Relaxed structures from a DFT study of interstitial H in amorphous In-Ga-Zn oxide (In:Ga:Zn = 3:2:1)

They can include metastable forms and reference structures, such as a clean host or a free molecule. Learned potentials proposed many of the starting structures, and made any amorphous part.

A periodic cell (Ga24HIn36O102Zn12, charge -1), relaxed in r2SCAN:
175
Lattice="13.0718 0 0 0 13.0718 0 0 0 13.0718" pbc="T T T"
O 3.585 2.836 0.199
O 8.989 1.537 0.285
O 9.446 6.634 0.342
O 2.269 10.584 0.333
In 2.255 12.697 0.263
O 4.447 0.046 0.388
In 12.597 2.643 0.415
O 10.978 3.878 0.427
Ga 11.056 5.708 0.51
Ga 5.888 8.968 0.468
Zn 9.687 8.526 0.603
O 7.773 9.21 0.672
Zn 9.158 3.401 0.83
O 6.535 6.031 0.84
Ga 4.869 1.794 1.015
O 11.723 0.893 1.233
Ga 2.304 3.742 1.204
Ga 1.088 9.432 1.16
O 2.993 5.543 1.259
Ga 5.474 11.919 1.402
O 7.259 12.318 1.483
O 12.667 10.539 1.623
O 1.03 7.667 1.702
O 1.859 0.231 2.207
O 0.553 3.239 2.167
O 11.55 6.007 2.243
O 5.604 8.889 2.287
O 9.823 9.04 2.532
O 8.603 3.931 2.609
O 4.314 11.349 2.647
O 5.402 1.693 2.693
In 7.185 5.435 2.73
Ga 11.449 0.664 3.048
O 2.934 3.438 2.977
In 7.648 9.098 3.042
O 2.016 9.808 2.987
O 10.306 12.306 3.057
Zn 8.32 12.697 3.119
Ga 3.98 9.388 3.172
In 11.269 10.401 3.206
In 3.353 5.632 3.442
O 8.289 7.007 3.443
In 1.272 11.72 3.396
In 12.571 4.611 3.457
O 11.063 2.415 3.595
In 1.495 1.888 3.67
O 5.451 4.92 3.712
In 10.496 7.205 3.674
O 3.327 7.675 3.658
In 1.148 7.924 3.83
Ga 9.292 2.873 3.949
O 7.646 11.055 3.913
O 12.992 0.516 4.094
O 8.289 1.347 4.1
O 1.22 5.8 4.098
O 12.148 8.557 4.085
In 4.518 2.755 4.203
H 5.968 0.332 4.534
In 4.516 12.233 4.526
O 12.684 11.143 4.607
O 3.182 1.184 4.819
O 11.333 5.583 4.826
O 4.463 10.041 4.859
O 0.343 3.279 5.063
O 7.302 8.844 5.169
O 2.399 11.667 5.228
O 3.474 4.656 5.401
Zn 8.025 7.129 5.606
O 9.76 3.321 5.686
Ga 7.873 10.598 5.688
In 7.087 1.336 5.792
In 11.641 2.384 5.842
O 9.881 7.543 5.838
In 5.479 5.215 5.939
Zn 12.611 9.555 5.864
Zn 2.771 9.828 5.916
Ga 12.679 12.566 5.921
In 1.475 4.859 6.029
O 7.529 5.355 6.025
O 1.308 8.588 6.013
O 11.042 0.379 6.139
O 5.496 2.875 6.088
Zn 5.556 9.046 6.072
O 9.635 10.461 6.223
O 5.066 7.219 6.284
Ga 11.331 6.421 6.466
O 7.743 12.472 6.495
O 4.806 12.548 6.636
In 2.737 0.061 6.708
O 0.748 0.748 6.743
O 12.525 11.14 7.149
O 13.015 5.735 7.156
O 11.914 8.194 7.193
In 8.771 4.258 7.253
O 6.703 10.259 7.35
In 9.803 12.248 7.292
O 7.928 2.309 7.485
O 3.856 9.265 7.501
In 9.964 8.867 7.627
Ga 6.186 12.005 7.655
O 2.124 3.979 7.826
O 11.986 2.695 7.946
In 4.17 3.259 7.934
O 10.365 5.556 7.862
Ga 4.183 7.326 7.875
In 0.687 7.755 8.032
O 4.88 5.291 8.094
O 3.096 1.492 8.194
In 0.981 2.245 8.274
O 8.141 8.04 8.313
O 2.507 6.815 8.381
O 2.703 11.933 8.562
Ga 3.638 10.396 8.924
O 10.353 10.62 8.902
Ga 12.2 11.072 8.947
O 6.662 0.007 9.033
O 9.419 0.254 9.015
Ga 7.074 1.793 9.017
In 11.973 4.779 9.009
O 5.734 3.01 9.316
O 8.095 4.872 9.257
In 6.757 9.222 9.331
O 5.238 7.664 9.445
In 10.926 1.541 9.518
Zn 8.986 6.725 9.536
O 12.236 12.835 9.539
In 6.168 5.687 9.731
O 0.092 6.531 9.728
O 5.302 10.816 9.679
Ga 2.95 0.299 9.776
In 1.979 5.315 9.778
O 10.457 7.914 9.828
O 0.018 9.669 9.758
O 10.501 3.552 10.013
O 0.438 3.73 10.025
Zn 8.193 12.24 10.025
O 1.319 1.208 10.11
O 2.829 9.328 10.151
O 3.009 3.546 10.452
O 4.477 0.903 10.632
O 8.072 2.112 10.582
Ga 8.826 3.815 10.636
Zn 9.805 9.617 10.591
O 8.028 10.369 10.697
Zn 3.799 7.937 10.922
O 7.558 6.898 10.981
In 12.194 7.975 11.056
Ga 13.065 0.29 11.169
Ga 1.546 2.849 11.345
In 4.809 2.892 11.268
O 2.822 12.111 11.285
In 1.507 10.33 11.351
In 5.069 12.136 11.401
O 5.433 4.888 11.467
O 2.746 6.357 11.544
O 11.498 1.303 11.63
O 7.198 12.744 11.7
O 0.105 11.794 12.083
Ga 7.562 1.385 12.247
O 8.407 4.335 12.312
O 10.806 9.271 12.263
O 12.282 6.323 12.399
O 0.716 8.638 12.354
O 1.038 1.402 12.547
Ga 7.858 6.082 12.59
O 4.837 7.916 12.553
O 6.141 2.304 12.826
O 1.119 4.088 12.792
O 9.994 11.859 12.77
In 7.994 11.171 12.908
Ga 10.469 0.52 13.017
In 4.551 5.899 12.989
In 1.211 6.529 13.034
O 5.668 10.742 12.951
Zn 11.715 10.854 12.996

A periodic cell (Ga24HIn36O102Zn12, charge -1), relaxed in HSE06:
175
Lattice="13.0718 0 0 0 13.0718 0 0 0 13.0718" pbc="T T T"
O 3.578 2.819 0.188
O 8.989 1.537 0.279
O 9.468 6.636 0.324
O 2.232 10.619 0.344
In 2.254 12.716 0.265
In 12.589 2.633 0.426
O 10.992 3.894 0.446
O 4.443 0.066 0.463
Ga 11.082 5.723 0.495
Ga 5.919 8.962 0.465
Zn 9.694 8.53 0.624
O 7.789 9.23 0.672
O 6.553 6.005 0.833
Zn 9.176 3.395 0.856
Ga 4.888 1.829 1.038
O 11.698 0.892 1.247
Ga 2.313 3.773 1.155
O 2.996 5.577 1.213
Ga 1.062 9.471 1.185
Ga 5.453 11.871 1.386
O 7.233 12.275 1.52
O 12.604 10.502 1.596
O 1.032 7.701 1.711
O 1.869 0.249 2.216
O 0.478 3.269 2.177
O 11.551 6.062 2.227
O 5.643 8.809 2.279
O 8.554 3.879 2.634
O 9.817 9.046 2.572
O 4.287 11.192 2.572
O 5.485 2.034 2.676
In 7.168 5.403 2.725
O 2.868 3.518 2.929
O 1.984 9.827 3.016
Ga 11.426 0.618 3.061
In 7.648 9.058 3.07
Ga 3.991 9.331 3.127
O 10.286 12.258 3.117
In 11.314 10.4 3.228
Zn 8.272 12.651 3.186
In 12.575 4.689 3.438
In 3.329 5.654 3.414
O 8.291 6.971 3.439
In 1.395 11.768 3.466
In 1.412 1.946 3.639
O 10.916 2.298 3.641
O 3.295 7.677 3.618
O 5.427 5.025 3.726
In 10.492 7.228 3.672
In 1.135 7.951 3.833
H 5.821 0.204 4.011
Ga 9.164 2.788 3.99
O 7.562 11.008 3.963
O 12.979 0.529 4.093
O 1.204 5.834 4.109
O 12.142 8.581 4.112
O 8.099 1.305 4.193
In 4.429 2.836 4.199
In 4.739 11.994 4.48
O 12.788 11.163 4.625
O 11.301 5.598 4.795
O 4.523 9.935 4.845
O 3.025 1.436 4.864
O 0.246 3.306 5.036
O 7.337 8.801 5.204
O 2.651 11.709 5.213
O 3.451 4.679 5.367
Zn 8.064 7.074 5.587
O 9.69 3.31 5.694
Ga 7.892 10.557 5.721
In 11.563 2.397 5.815
In 6.912 1.298 5.878
In 5.457 5.221 5.927
O 9.891 7.543 5.86
Zn 12.627 9.57 5.895
Zn 2.821 9.814 5.93
Ga 12.713 12.578 5.95
In 1.462 4.791 5.994
O 1.33 8.605 6.008
O 5.444 2.907 6.075
O 7.494 5.351 6.081
Zn 5.601 8.969 6.104
O 11.079 0.38 6.175
O 5 7.192 6.288
O 9.643 10.44 6.252
Ga 11.31 6.395 6.452
O 7.803 12.462 6.49
O 5.121 12.926 6.5
In 2.898 0.19 6.605
O 0.845 0.667 6.769
O 13.017 5.71 7.103
O 11.931 8.171 7.195
O 12.492 11.142 7.166
In 8.728 4.229 7.272
O 6.651 10.287 7.34
In 9.829 12.242 7.284
O 7.844 2.3 7.507
O 3.876 9.252 7.523
Ga 6.266 12.053 7.632
In 9.991 8.856 7.652
O 2.104 3.956 7.801
O 10.374 5.49 7.828
O 12.008 2.663 7.918
Ga 4.184 7.306 7.905
In 0.698 7.632 7.938
In 4.159 3.293 7.952
O 4.893 5.291 8.104
O 3.133 1.516 8.193
In 0.995 2.201 8.248
O 8.149 8.093 8.35
O 2.514 6.796 8.421
O 2.959 11.986 8.459
Ga 3.679 10.38 8.95
O 10.348 10.615 8.909
O 9.445 0.236 9.01
In 11.973 4.735 8.976
Ga 12.181 11.08 8.969
Ga 7.034 1.789 9.056
O 6.672 13.059 9.066
O 5.704 3.009 9.344
O 8.095 4.874 9.272
In 6.761 9.235 9.365
In 10.94 1.526 9.504
O 5.25 7.656 9.456
O 12.248 12.851 9.535
Zn 8.96 6.748 9.566
Ga 2.994 0.299 9.747
O 0.071 6.508 9.687
In 1.948 5.312 9.812
In 6.163 5.672 9.751
O 10.467 7.9 9.82
O 5.322 10.759 9.759
O 13.051 9.733 9.85
O 10.495 3.523 9.979
O 0.431 3.716 10.01
O 1.347 1.192 10.094
Zn 8.223 12.243 10.053
O 2.815 9.356 10.164
O 2.99 3.556 10.459
O 8.066 2.107 10.587
Ga 8.836 3.799 10.633
Zn 9.81 9.604 10.597
O 4.491 0.896 10.655
O 8.042 10.371 10.716
Zn 3.79 7.953 10.923
O 7.546 6.874 11
In 12.212 7.981 11.034
Ga 0.001 0.294 11.164
Ga 1.53 2.835 11.331
In 4.778 2.892 11.286
O 2.832 12.114 11.27
In 1.495 10.346 11.372
In 5.078 12.132 11.403
O 5.4 4.887 11.468
O 2.726 6.378 11.54
O 11.498 1.299 11.624
O 7.199 12.745 11.726
O 0.101 11.813 12.089
Ga 7.559 1.393 12.252
O 8.438 4.323 12.309
O 10.804 9.251 12.26
O 12.317 6.339 12.394
O 0.72 8.648 12.356
O 1.026 1.393 12.536
Ga 7.884 6.061 12.598
O 4.85 7.927 12.552
O 6.129 2.296 12.807
O 1.104 4.054 12.787
O 9.983 11.87 12.767
O 5.668 10.732 12.938
In 7.997 11.185 12.928
Ga 10.47 0.524 13.008
In 4.573 5.925 12.986
In 1.227 6.598 13.037
Zn 11.703 10.848 12.963

A periodic cell (Ga24HIn36O102Zn12, charge -1), relaxed in HSE06:
175
Lattice="13.0718 0 0 0 13.0718 0 0 0 13.0718" pbc="T T T"
In 4.57 5.917 0.036
O 8.971 1.513 0.212
In 2.183 12.639 0.233
O 3.581 2.672 0.319
O 2.246 10.543 0.291
O 4.402 12.948 0.316
O 9.46 6.576 0.353
In 12.649 2.643 0.496
O 11.008 3.836 0.453
Ga 11.067 5.664 0.521
Ga 5.924 8.934 0.469
Zn 9.679 8.481 0.561
O 7.799 9.19 0.623
Zn 9.167 3.353 0.796
O 6.555 5.959 0.936
Ga 4.811 1.538 1.081
Ga 1.101 9.38 1.139
O 11.687 0.933 1.239
Ga 2.373 3.679 1.298
O 3.05 5.454 1.338
Ga 5.52 11.83 1.349
O 7.291 12.265 1.353
O 12.695 10.502 1.625
O 1.054 7.62 1.684
O 1.943 0.137 2.221
O 0.669 3.196 2.228
O 11.563 5.941 2.255
O 5.652 8.803 2.286
O 9.842 8.947 2.513
O 8.611 3.903 2.588
O 4.367 11.193 2.556
O 5.147 1.006 2.779
In 7.171 5.367 2.84
Zn 8.476 12.549 2.896
In 7.67 9.021 3.01
O 2.005 9.76 2.969
O 10.438 12.213 2.973
Ga 11.474 0.646 3.059
O 3.117 3.333 3.083
Ga 4.006 9.313 3.173
In 11.287 10.299 3.184
In 1.173 11.643 3.333
In 12.561 4.556 3.485
In 3.362 5.553 3.501
O 8.286 6.954 3.47
O 11.182 2.452 3.607
O 3.341 7.613 3.611
In 1.56 1.861 3.722
In 10.491 7.141 3.665
O 8.605 1.193 3.812
O 5.461 4.781 3.823
In 1.171 7.869 3.809
O 7.748 10.988 3.794
Ga 9.383 2.846 3.868
O 13.047 0.473 4.052
O 1.167 5.752 4.062
O 12.15 8.485 4.069
In 4.822 2.577 4.248
In 4.234 12.356 4.224
O 12.651 11.101 4.601
O 3.229 1.216 4.838
O 11.252 5.498 4.825
O 4.38 10.06 4.832
O 0.348 3.245 5.111
O 7.267 8.856 5.14
O 2.326 11.725 5.188
In 7.227 1.339 5.371
O 3.372 5.04 5.521
Zn 7.974 7.139 5.624
Ga 7.911 10.583 5.581
O 9.653 3.162 5.688
O 9.844 7.515 5.848
Zn 12.611 9.524 5.848
In 11.614 2.384 5.862
Zn 2.733 9.865 5.908
Ga 12.767 12.538 5.906
In 1.42 4.866 6.043
O 7.429 5.371 6.042
O 1.305 8.563 5.978
O 11.125 0.356 6.117
In 5.356 5.33 6.085
Zn 5.511 9.136 6.056
O 9.635 10.435 6.199
O 4.932 12.71 6.195
O 7.837 12.53 6.258
O 5.08 3.215 6.51
Ga 11.265 6.38 6.45
O 5.172 7.32 6.484
In 2.853 0.111 6.688
O 0.829 0.719 6.722
H 5.971 2.921 6.811
O 12.958 5.742 7.122
O 12.609 11.124 7.143
In 8.683 4.256 7.22
O 11.883 8.184 7.175
In 9.834 12.238 7.206
O 6.673 10.4 7.271
Ga 6.261 12.193 7.307
O 7.536 2.464 7.366
O 3.811 9.311 7.528
In 9.947 8.859 7.621
O 10.338 5.446 7.804
O 1.953 4.017 7.906
In 0.648 7.675 7.945
O 11.977 2.659 7.96
Ga 4.157 7.398 8.002
O 3.074 1.532 8.221
In 0.946 2.189 8.243
In 3.946 3.437 8.336
O 4.768 5.424 8.304
O 8.11 8.127 8.344
O 2.458 6.875 8.471
O 2.892 12.005 8.498
O 6.557 0.041 8.835
O 10.36 10.641 8.829
O 9.36 0.279 8.877
Ga 12.195 11.081 8.918
Ga 6.907 1.841 8.979
In 11.914 4.731 9.007
Ga 3.64 10.406 8.974
O 8.031 4.925 9.268
In 6.711 9.336 9.263
In 10.873 1.498 9.514
O 5.657 3.076 9.487
O 5.236 7.76 9.548
O 12.222 12.84 9.522
Zn 8.87 6.802 9.619
O 13.062 6.533 9.687
Ga 2.943 0.338 9.777
O 10.417 7.915 9.813
O 13.009 9.725 9.841
O 5.264 10.768 9.802
In 1.86 5.39 9.864
In 6.106 5.73 9.874
Zn 8.071 12.305 9.897
O 10.414 3.5 9.959
O 1.286 1.24 10.106
O 0.369 3.793 10.122
O 2.786 9.353 10.178
O 7.971 2.091 10.534
O 2.988 3.578 10.5
Zn 9.828 9.665 10.536
Ga 8.744 3.792 10.586
O 8.053 10.425 10.615
O 4.451 0.918 10.684
Zn 3.766 7.987 11.001
O 7.515 6.854 11.095
In 12.155 7.963 11.051
Ga 13.039 0.3 11.159
O 2.739 12.121 11.236
Ga 1.484 2.872 11.351
In 4.766 2.873 11.438
In 1.433 10.318 11.351
In 4.999 12.109 11.41
O 11.456 1.266 11.59
O 5.388 4.864 11.601
O 2.694 6.378 11.588
O 7.141 12.74 11.611
O 0.101 11.84 12.134
Ga 7.515 1.352 12.222
O 10.785 9.272 12.236
O 8.393 4.275 12.294
O 12.262 6.301 12.394
O 0.663 8.615 12.356
O 0.998 1.413 12.541
O 4.803 7.891 12.628
Ga 7.856 6.002 12.67
In 7.989 11.132 12.769
O 9.99 11.851 12.776
O 1.171 4.074 12.87
O 5.704 10.672 12.899
Ga 10.466 0.513 12.998
O 6.11 2.188 12.978
In 1.174 6.483 13.048
Zn 11.704 10.842 13.001

A periodic cell (Ga24HIn36O102Zn12, charge -1), relaxed in r2SCAN:
175
Lattice="13.0718 0 0 0 13.0718 0 0 0 13.0718" pbc="T T T"
In 4.545 5.91 0.02
In 1.196 6.46 -0.001
O 8.986 1.499 0.233
In 2.236 12.652 0.237
O 3.61 2.67 0.328
O 2.258 10.545 0.287
O 4.44 12.953 0.308
O 9.451 6.569 0.359
In 12.65 2.625 0.479
O 10.996 3.816 0.473
Ga 5.924 8.906 0.465
Ga 11.05 5.645 0.553
Zn 9.685 8.466 0.588
O 7.8 9.161 0.63
Zn 9.149 3.349 0.789
O 6.537 6.005 0.924
Ga 4.845 1.537 1.099
Ga 1.108 9.385 1.144
O 11.71 0.907 1.251
Ga 2.373 3.662 1.294
O 2.997 5.467 1.323
Ga 5.535 11.804 1.339
O 7.302 12.268 1.335
O 12.705 10.521 1.628
O 1.039 7.629 1.699
O 2.002 0.17 2.231
O 0.672 3.2 2.223
O 11.548 5.947 2.281
O 5.64 8.793 2.286
O 9.839 8.956 2.517
O 4.348 11.192 2.527
O 8.606 3.933 2.563
O 5.181 1.006 2.803
In 7.157 5.394 2.83
Zn 8.47 12.56 2.879
In 7.665 9.031 3.01
O 2.009 9.77 2.969
O 10.425 12.223 2.981
Ga 11.454 0.667 3.076
O 3.128 3.346 3.073
Ga 4.004 9.322 3.169
In 11.284 10.311 3.196
In 1.181 11.669 3.311
In 12.56 4.55 3.495
In 3.337 5.56 3.504
O 8.279 6.968 3.481
O 11.192 2.498 3.589
O 3.339 7.627 3.648
In 1.572 1.889 3.743
In 10.476 7.137 3.699
O 8.627 1.209 3.763
Ga 9.381 2.878 3.838
O 5.448 4.789 3.818
In 1.16 7.899 3.839
O 7.712 11.019 3.787
O 13.055 0.486 4.033
O 1.156 5.778 4.082
O 12.137 8.494 4.093
In 4.265 12.37 4.21
In 4.84 2.599 4.257
O 12.673 11.11 4.602
O 4.396 10.085 4.826
O 3.251 1.242 4.853
O 11.258 5.477 4.87
O 0.369 3.266 5.135
O 7.272 8.87 5.145
O 2.339 11.742 5.173
In 7.302 1.343 5.389
O 3.368 5.016 5.528
Ga 7.921 10.604 5.575
O 9.611 3.161 5.67
Zn 7.95 7.152 5.65
O 9.833 7.501 5.849
In 11.601 2.443 5.86
Zn 12.572 9.547 5.86
Zn 2.735 9.888 5.889
Ga 12.748 12.585 5.86
O 11.099 0.408 6.019
O 7.429 5.371 6.028
O 1.283 8.635 6.023
In 1.408 4.941 6.09
In 5.354 5.332 6.08
Zn 5.516 9.156 6.06
O 9.656 10.415 6.164
O 4.966 12.732 6.198
O 7.88 12.523 6.268
O 5.109 3.198 6.501
Ga 11.282 6.395 6.484
O 5.188 7.332 6.477
In 2.865 0.112 6.68
O 0.825 0.71 6.725
H 6.005 2.912 6.816
O 12.381 11.2 7.116
In 8.683 4.264 7.225
O 12.936 5.751 7.201
O 11.873 8.199 7.184
In 9.937 12.208 7.189
O 6.694 10.395 7.282
Ga 6.292 12.195 7.312
O 7.554 2.449 7.378
O 3.825 9.319 7.502
In 9.926 8.852 7.615
O 10.305 5.491 7.845
O 1.966 4.027 7.921
O 11.951 2.667 7.963
Ga 4.138 7.401 7.979
In 0.63 7.858 8.106
O 3.076 1.525 8.222
In 0.934 2.2 8.24
In 3.964 3.42 8.334
O 4.749 5.422 8.293
O 8.099 8.072 8.322
O 2.43 6.883 8.424
O 2.869 11.991 8.49
O 6.57 0.021 8.861
O 9.38 0.257 8.853
O 10.336 10.6 8.881
Ga 12.172 11.058 8.931
Ga 6.929 1.821 8.994
In 11.917 4.753 9.022
Ga 3.647 10.401 8.956
O 8.022 4.902 9.268
In 6.715 9.304 9.26
In 10.864 1.504 9.531
O 5.688 3.078 9.489
O 5.217 7.75 9.537
O 12.216 12.816 9.527
Zn 8.899 6.743 9.579
O 0.008 6.537 9.745
O 0.009 9.63 9.677
Ga 2.948 0.327 9.771
In 1.874 5.378 9.834
O 10.417 7.876 9.838
O 5.264 10.749 9.794
In 6.104 5.732 9.86
Zn 8.117 12.269 9.877
O 10.427 3.516 9.996
O 1.286 1.22 10.101
O 0.372 3.759 10.11
O 2.772 9.315 10.129
O 8.01 2.067 10.541
O 3.007 3.561 10.496
Ga 8.744 3.79 10.601
Zn 9.802 9.605 10.559
O 8.046 10.397 10.618
O 4.462 0.915 10.672
Zn 3.766 7.977 10.984
O 7.526 6.874 11.072
In 12.135 7.915 11.104
Ga 13.047 0.273 11.159
O 2.757 12.104 11.226
Ga 1.499 2.842 11.337
In 1.455 10.301 11.335
In 4.79 2.866 11.445
In 5.033 12.104 11.392
O 11.48 1.268 11.612
O 5.417 4.86 11.605
O 2.71 6.363 11.579
O 7.172 12.721 11.591
O 0.069 11.766 12.065
Ga 7.538 1.325 12.229
O 8.371 4.277 12.303
O 0.664 8.614 12.348
O 10.784 9.25 12.253
O 12.272 6.262 12.438
O 1.024 1.362 12.546
O 4.773 7.899 12.621
Ga 7.843 6.017 12.656
O 1.18 4.035 12.849
In 8.001 11.103 12.761
O 10.003 11.834 12.772
O 5.716 10.652 12.887
Ga 10.48 0.495 13.014
O 6.145 2.184 12.991
Zn 11.701 10.824 13.015

A periodic cell (Ga24HIn36O102Zn12, charge -1), relaxed in HSE06:
175
Lattice="13.0718 0 0 0 13.0718 0 0 0 13.0718" pbc="T T T"
In 4.573 5.91 0.043
O 8.977 1.506 0.209
In 2.207 12.646 0.232
O 3.589 2.667 0.326
O 2.238 10.551 0.285
O 4.416 12.947 0.314
O 9.464 6.566 0.352
In 12.66 2.632 0.503
O 11.014 3.821 0.462
Ga 11.066 5.649 0.541
Ga 5.929 8.928 0.471
Zn 9.678 8.47 0.57
O 7.801 9.185 0.622
Zn 9.168 3.345 0.795
O 6.559 5.957 0.936
Ga 4.825 1.536 1.084
Ga 1.097 9.388 1.139
O 11.693 0.923 1.236
Ga 2.378 3.671 1.3
O 3.039 5.455 1.335
Ga 5.527 11.82 1.347
O 7.296 12.258 1.351
O 12.69 10.505 1.615
O 1.053 7.629 1.684
O 1.952 0.145 2.218
O 0.674 3.199 2.236
O 11.553 5.934 2.274
O 5.656 8.807 2.288
O 9.844 8.946 2.516
O 8.61 3.902 2.585
O 4.368 11.195 2.554
O 5.156 1.007 2.783
In 7.172 5.368 2.842
Zn 8.478 12.55 2.897
In 7.674 9.021 3.015
O 2.007 9.767 2.965
O 10.44 12.217 2.975
Ga 11.477 0.649 3.058
O 3.123 3.34 3.087
Ga 4.009 9.317 3.173
In 11.29 10.304 3.179
In 1.185 11.653 3.33
In 12.569 4.561 3.499
In 3.354 5.555 3.508
O 8.287 6.954 3.473
O 11.185 2.456 3.604
O 3.342 7.617 3.607
In 1.564 1.877 3.74
In 10.493 7.142 3.684
O 8.605 1.196 3.81
O 5.459 4.788 3.826
In 1.175 7.883 3.817
O 7.747 10.99 3.795
Ga 9.385 2.848 3.864
O 13.054 0.485 4.049
O 1.168 5.768 4.07
O 12.153 8.493 4.067
In 4.244 12.362 4.223
In 4.83 2.582 4.251
O 12.66 11.11 4.585
O 3.237 1.223 4.84
O 11.273 5.507 4.848
O 4.383 10.062 4.833
O 0.355 3.264 5.126
O 7.269 8.858 5.144
O 2.336 11.732 5.183
In 7.234 1.341 5.376
O 3.364 5.053 5.531
Zn 7.974 7.14 5.626
Ga 7.911 10.587 5.582
O 9.653 3.172 5.682
O 9.845 7.513 5.848
Zn 12.613 9.526 5.839
In 11.615 2.397 5.859
Zn 2.734 9.869 5.907
Ga 12.768 12.55 5.89
O 7.423 5.375 6.048
O 1.303 8.581 5.993
O 11.125 0.367 6.101
In 1.411 4.916 6.071
In 5.35 5.337 6.089
Zn 5.511 9.137 6.06
O 9.636 10.436 6.199
O 4.939 12.713 6.196
O 7.845 12.531 6.26
O 5.081 3.222 6.511
Ga 11.282 6.391 6.471
O 5.166 7.325 6.493
In 2.858 0.113 6.686
O 0.835 0.72 6.717
H 5.973 2.928 6.809
O 12.58 11.132 7.117
In 8.685 4.261 7.218
O 12.955 5.757 7.173
O 11.879 8.191 7.174
In 9.855 12.235 7.2
O 6.678 10.401 7.273
Ga 6.269 12.195 7.309
O 7.542 2.466 7.366
O 3.815 9.318 7.529
In 9.945 8.859 7.615
O 10.329 5.458 7.816
O 1.958 4.024 7.913
O 11.977 2.653 7.957
Ga 4.142 7.402 8.006
In 0.624 7.787 8.057
O 3.075 1.532 8.219
In 0.949 2.194 8.236
In 3.948 3.437 8.339
O 4.753 5.43 8.313
O 8.116 8.124 8.347
O 2.436 6.899 8.478
O 2.892 12.005 8.498
O 6.563 0.044 8.836
O 10.379 10.621 8.84
O 9.372 0.266 8.874
Ga 12.214 11.056 8.9
Ga 6.91 1.844 8.977
In 11.918 4.734 9.004
Ga 3.652 10.412 8.973
O 8.028 4.916 9.268
In 6.713 9.332 9.261
In 10.882 1.491 9.506
O 5.659 3.078 9.487
O 5.237 7.759 9.548
O 12.235 12.816 9.502
Zn 8.877 6.785 9.609
O 13.059 6.527 9.724
O 0.008 9.639 9.714
Ga 2.945 0.339 9.775
O 10.421 7.896 9.827
O 5.276 10.776 9.796
In 1.858 5.387 9.854
In 6.105 5.726 9.873
Zn 8.077 12.302 9.894
O 10.419 3.493 9.957
O 1.284 1.236 10.099
O 0.369 3.784 10.118
O 2.814 9.357 10.187
O 7.977 2.085 10.53
O 2.988 3.571 10.502
Zn 9.821 9.644 10.533
Ga 8.75 3.786 10.584
O 8.055 10.421 10.612
O 4.453 0.917 10.684
Zn 3.777 7.973 11.002
Ga 13.042 0.279 11.143
O 7.518 6.848 11.092
In 12.141 7.931 11.08
O 2.742 12.12 11.235
Ga 1.482 2.858 11.345
In 1.442 10.304 11.339
In 4.767 2.872 11.439
In 5.008 12.11 11.406
O 11.46 1.245 11.577
O 5.389 4.863 11.603
O 2.694 6.372 11.588
O 7.147 12.736 11.609
O 0.074 11.785 12.066
Ga 7.521 1.349 12.217
O 10.781 9.258 12.235
O 8.397 4.268 12.292
O 0.654 8.621 12.346
O 12.275 6.288 12.43
O 0.998 1.382 12.536
O 4.801 7.886 12.638
Ga 7.859 5.994 12.667
In 7.992 11.126 12.766
O 9.99 11.844 12.78
O 1.174 4.046 12.869
O 5.706 10.666 12.896
Ga 10.471 0.506 12.993
O 6.118 2.186 12.975
Zn 11.697 10.83 12.997
In 1.19 6.48 13.058
